Relaxed surfaces of Ca5V3O13 (P63/m)

Miller indices refer to the conventional cell with roughly a = 9.8 Å, c = 7.0 Å. A slab's termination, or an adsorbate's site, needn't be the most stable one. Unless it was free, the lattice is the bulk crystal's, which may come from another functional.

A (0001) slab (20 Ca, 52 O and 12 V atoms), relaxed in r2SCAN+U with the first 50 atoms held:
84
Lattice="9.8696 0 0 -4.9348 8.5473 0 0 0 28.828" pbc="T T F"
O -0.802 2.901 9.347
O 2.824 6.402 9.347
O -2.022 7.792 9.347
Ca 4.935 2.849 9.704
Ca 0 5.698 9.742
O 6.956 0.755 10.099
O 2.111 2.145 10.099
O 5.737 5.647 10.099
O 0 0 11.444
Ca 2.433 0.112 11.444
V 6.037 0.259 11.444
O 4.569 1.169 11.444
Ca 8.556 2.051 11.444
V 2.14 3.19 11.444
O 6.573 3.372 11.444
O 3.663 4.006 11.444
O 0.839 4.278 11.444
V 6.627 5.099 11.444
O -1.65 5.682 11.444
Ca 3.815 6.385 11.444
O 0.811 7.135 11.444
O 6.956 0.755 12.789
O 2.111 2.145 12.789
O 5.737 5.647 12.789
Ca 0 5.698 13.146
Ca 4.935 2.849 13.184
O -0.802 2.901 13.541
O 2.824 6.402 13.541
O -2.022 7.792 13.541
O 0 0 14.887
O 4.124 1.412 14.887
Ca 1.119 2.163 14.887
O 6.585 2.866 14.887
V -1.692 3.448 14.887
O 4.096 4.27 14.887
O 1.272 4.541 14.887
O -1.638 5.175 14.887
V 2.794 5.358 14.887
Ca -3.622 6.496 14.887
O 0.366 7.379 14.887
V -1.102 8.288 14.887
Ca 2.502 8.435 14.887
O -0.802 2.901 16.232
O 2.824 6.402 16.232
O -2.022 7.792 16.232
Ca 4.935 2.849 16.589
Ca 0 5.698 16.627
O 6.956 0.755 16.984
O 2.111 2.145 16.984
O 5.737 5.647 16.984
Ca 0.014 5.686 6.583
O 2.59 6.517 6.649
O -0.575 3.04 6.651
O -2.026 7.547 6.653
O 3.667 1.454 7.905
O 6.785 2.442 7.895
V -1.65 3.336 7.934
O 4.367 4.654 7.9
V 2.874 5.445 7.937
V -1.219 8.311 7.935
O 9.864 -0.001 8.002
Ca 1.196 2.15 8.041
O 1.395 4.492 8.009
O -1.732 5.094 8.001
Ca -3.662 6.439 8.042
O 0.342 7.494 8.001
Ca 2.467 8.501 8.041
O -0.001 0.001 18.328
Ca 2.462 0.041 18.289
O 4.589 1.045 18.321
Ca 8.595 2.11 18.29
O 6.666 3.453 18.33
O 3.545 4.049 18.328
Ca 3.74 6.393 18.29
V 6.151 0.235 18.393
V 2.064 3.098 18.396
O 0.571 3.891 18.434
V 6.586 5.212 18.396
O -1.845 6.102 18.43
O 1.273 7.092 18.427
O 6.944 1.01 19.68
O 2.345 2.022 19.682
Ca 4.929 2.842 19.748
O 5.516 5.519 19.679

A (0001) slab with H added as an adsorbate (20 Ca, 1 H, 52 O and 12 V atoms, net moment 1 μB), relaxed in r2SCAN+U with the first 25 atoms held:
85
Lattice="9.8696 0 0 -4.9348 8.5473 0 0 0 28.828" pbc="T T F"
O -0.575 3.04 6.649
Ca 0.014 5.686 6.582
O 2.59 6.517 6.647
O -2.026 7.547 6.652
O 3.667 1.454 7.904
O 6.785 2.442 7.894
V -1.65 3.336 7.932
O 4.367 4.654 7.899
V 2.874 5.445 7.936
V -1.219 8.311 7.934
O 9.864 -0.001 8.001
Ca 1.196 2.15 8.04
O 1.395 4.492 8.008
O -1.732 5.094 7.999
Ca -3.662 6.439 8.04
O 0.342 7.494 8
Ca 2.467 8.501 8.04
O -0.802 2.901 9.346
O 2.824 6.402 9.346
O -2.022 7.792 9.346
Ca 4.935 2.849 9.703
Ca 0 5.698 9.74
O 6.956 0.755 10.098
O 2.111 2.145 10.098
O 5.737 5.647 10.098
Ca 2.453 0.106 11.437
V 6.017 0.26 11.426
O 4.56 1.193 11.393
Ca 8.552 2.072 11.437
V 2.151 3.207 11.426
O 6.558 3.352 11.393
O 3.687 4.003 11.392
O 0.881 4.321 11.434
V 6.636 5.081 11.425
O -1.633 5.622 11.433
Ca 3.799 6.372 11.437
O 0.755 7.15 11.434
O 0 0 11.506
O 6.925 0.755 12.784
O 2.127 2.173 12.783
O 5.753 5.621 12.783
Ca 4.935 2.85 13.117
Ca 0.001 5.698 13.216
O -0.796 3.157 13.464
O 2.6 6.281 13.466
O -1.801 7.657 13.464
O -4.934 8.546 14.543
O 4.118 1.406 14.803
O 6.593 2.866 14.805
O 4.094 4.279 14.805
Ca 1.132 2.137 14.859
V -1.683 3.468 14.886
V 2.774 5.355 14.887
Ca -3.646 6.498 14.858
V -1.088 8.272 14.885
Ca 2.518 8.456 14.859
O 1.28 4.539 15.154
O -1.642 5.169 15.158
O 0.363 7.384 15.157
O -0.8 2.661 16.092
O 3.026 6.52 16.096
O -2.227 7.911 16.092
Ca 4.935 2.848 16.414
O 7.198 0.722 17.027
O 1.964 1.953 17.026
Ca 0.002 5.699 16.994
O 5.646 5.879 17.028
O 4.633 1.004 18.055
O 6.687 3.514 18.054
O 3.488 4.035 18.056
Ca 2.415 0.005 18.234
Ca 8.658 2.091 18.236
Ca 3.731 6.455 18.237
V 6.194 0.271 18.324
V 2.074 3.049 18.323
V 6.54 5.233 18.323
O 0.556 3.83 18.454
O -1.891 6.152 18.455
O 1.339 7.114 18.459
O 0 0 18.755
O 6.794 1.164 19.645
O 2.544 2.084 19.646
Ca 4.937 2.852 19.587
O 5.469 5.305 19.645
H 0 0.001 19.72

A (0001) slab (20 Ca, 52 O and 12 V atoms), relaxed in r2SCAN+U with the first 25 atoms held:
84
Lattice="9.8696 0 0 -4.9348 8.5473 0 0 0 28.828" pbc="T T F"
O -0.575 3.04 6.649
Ca 0.014 5.686 6.582
O 2.59 6.517 6.647
O -2.026 7.547 6.652
O 3.667 1.454 7.904
O 6.785 2.442 7.894
V -1.65 3.336 7.932
O 4.367 4.654 7.899
V 2.874 5.445 7.936
V -1.219 8.311 7.934
O 9.864 -0.001 8.001
Ca 1.196 2.15 8.04
O 1.395 4.492 8.008
O -1.732 5.094 7.999
Ca -3.662 6.439 8.04
O 0.342 7.494 8
Ca 2.467 8.501 8.04
O -0.802 2.901 9.346
O 2.824 6.402 9.346
O -2.022 7.792 9.346
Ca 4.935 2.849 9.703
Ca 0 5.698 9.74
O 6.956 0.755 10.098
O 2.111 2.145 10.098
O 5.737 5.647 10.098
Ca 2.454 0.105 11.438
V 6.018 0.261 11.426
O 4.56 1.193 11.393
Ca 8.553 2.073 11.438
V 2.151 3.206 11.426
O 6.558 3.352 11.392
O 3.687 4.003 11.392
O 0.88 4.32 11.434
V 6.635 5.081 11.426
O -1.634 5.624 11.433
Ca 3.798 6.372 11.438
O 0.756 7.15 11.434
O 0.001 0 11.51
O 6.925 0.756 12.784
O 2.128 2.173 12.784
O 5.752 5.619 12.783
Ca 4.935 2.85 13.114
Ca 0 5.697 13.21
O -0.794 3.161 13.463
O 2.595 6.281 13.465
O -1.799 7.653 13.462
O -4.934 8.546 14.551
O 4.133 1.398 14.796
O 6.591 2.882 14.798
O 4.081 4.269 14.799
Ca 1.124 2.141 14.858
V -1.684 3.475 14.883
V 2.767 5.35 14.884
Ca -3.639 6.502 14.857
V -1.082 8.267 14.882
Ca 2.519 8.447 14.858
O 1.273 4.537 15.151
O -1.641 5.176 15.155
O 0.369 7.379 15.153
O -0.804 2.671 16.093
O 3.018 6.512 16.098
O -2.217 7.909 16.093
Ca 4.934 2.847 16.406
O 7.199 0.733 17.019
O 1.974 1.947 17.017
Ca 0.002 5.7 16.983
O 5.635 5.877 17.021
O 4.638 1.01 18.05
O 6.679 3.518 18.046
O 3.49 4.028 18.05
Ca 2.452 0.001 18.24
Ca 8.642 2.125 18.241
Ca 3.708 6.424 18.243
V 6.199 0.278 18.316
V 2.076 3.041 18.314
V 6.532 5.235 18.315
O 0.563 3.83 18.445
O -1.895 6.147 18.447
O 0 0.002 18.53
O 1.336 7.12 18.45
O 6.795 1.173 19.637
O 2.55 2.079 19.637
Ca 4.937 2.852 19.592
O 5.461 5.302 19.638
